Relaxed surfaces of P3Zr6S6In2 (P63/m)

Miller indices refer to the conventional cell with roughly a = 6.4 Å, c = 21.0 Å. A slab's termination, or an adsorbate's site, needn't be the most stable one. Unless it was free, the lattice is the bulk crystal's, which may come from another functional.

A (0001) slab (4 In, 6 P, 12 S and 12 Zr atoms), relaxed in r2SCAN with the first 20 atoms held:
34
Lattice="6.4202 0 0 -3.2101 5.5601 0 0 0 36.1079" pbc="T T F"
P 0 0 12.777
P 3.21 1.853 12.776
P 0 3.707 12.778
Zr -1.089 1.891 14.26
Zr 2.118 3.671 14.26
Zr -1.028 5.558 14.26
S 1.051 1.843 15.79
S -2.14 3.728 15.79
S 1.088 5.549 15.79
In 0 0 18.054
In 0 3.707 18.054
S 1.051 1.843 20.318
S -2.14 3.728 20.318
S 1.088 5.549 20.318
Zr -1.089 1.891 21.848
Zr 2.118 3.671 21.848
Zr -1.028 5.558 21.848
P 0 0 23.331
P 3.21 1.853 23.332
P 0 3.707 23.33
In 3.21 1.853 7.89
S 2.132 0.016 9.766
S 5.34 1.838 9.766
S 2.158 3.705 9.766
Zr 4.232 0.003 11.291
Zr 1.096 1.894 11.291
Zr 4.302 3.664 11.291
Zr 4.229 0.003 24.817
Zr 1.098 1.896 24.817
Zr 4.303 3.661 24.817
S 2.108 0 26.338
S -1.054 1.826 26.338
S 2.156 3.734 26.338
In 0 0 28.231

A (0001) slab (4 In, 6 P, 12 S and 12 Zr atoms), relaxed in r2SCAN with the first 17 atoms held:
34
Lattice="6.4202 0 0 -3.2101 5.5601 0 0 0 33.8436" pbc="T T F"
Zr 4.238 0.002 11.996
Zr 1.093 1.889 11.996
Zr 4.3 3.67 11.996
S 2.122 0.011 13.525
S 5.35 1.832 13.525
S 2.159 3.717 13.525
In 0 0 15.79
In 3.21 1.853 15.79
S 2.122 0.011 18.054
S 5.35 1.832 18.054
S 2.159 3.717 18.054
Zr 4.238 0.002 19.583
Zr 1.093 1.889 19.583
Zr 4.3 3.67 19.583
P 0 0 21.067
P 3.21 1.853 21.066
P 0 3.707 21.068
S 4.286 0.001 7.51
S 1.068 1.848 7.51
S 4.277 3.711 7.51
Zr -1.073 1.864 8.94
Zr 2.132 3.698 8.94
Zr -1.059 5.558 8.94
P 0 0 10.503
P 3.21 1.853 10.481
P 0 3.707 10.481
Zr 2.197 0.008 22.493
Zr 5.314 1.899 22.493
Zr 2.119 3.653 22.493
S 1.031 1.843 24.123
S -2.129 3.746 24.123
S 1.098 5.531 24.123
In 0 0 25.987
In 0 3.707 25.951
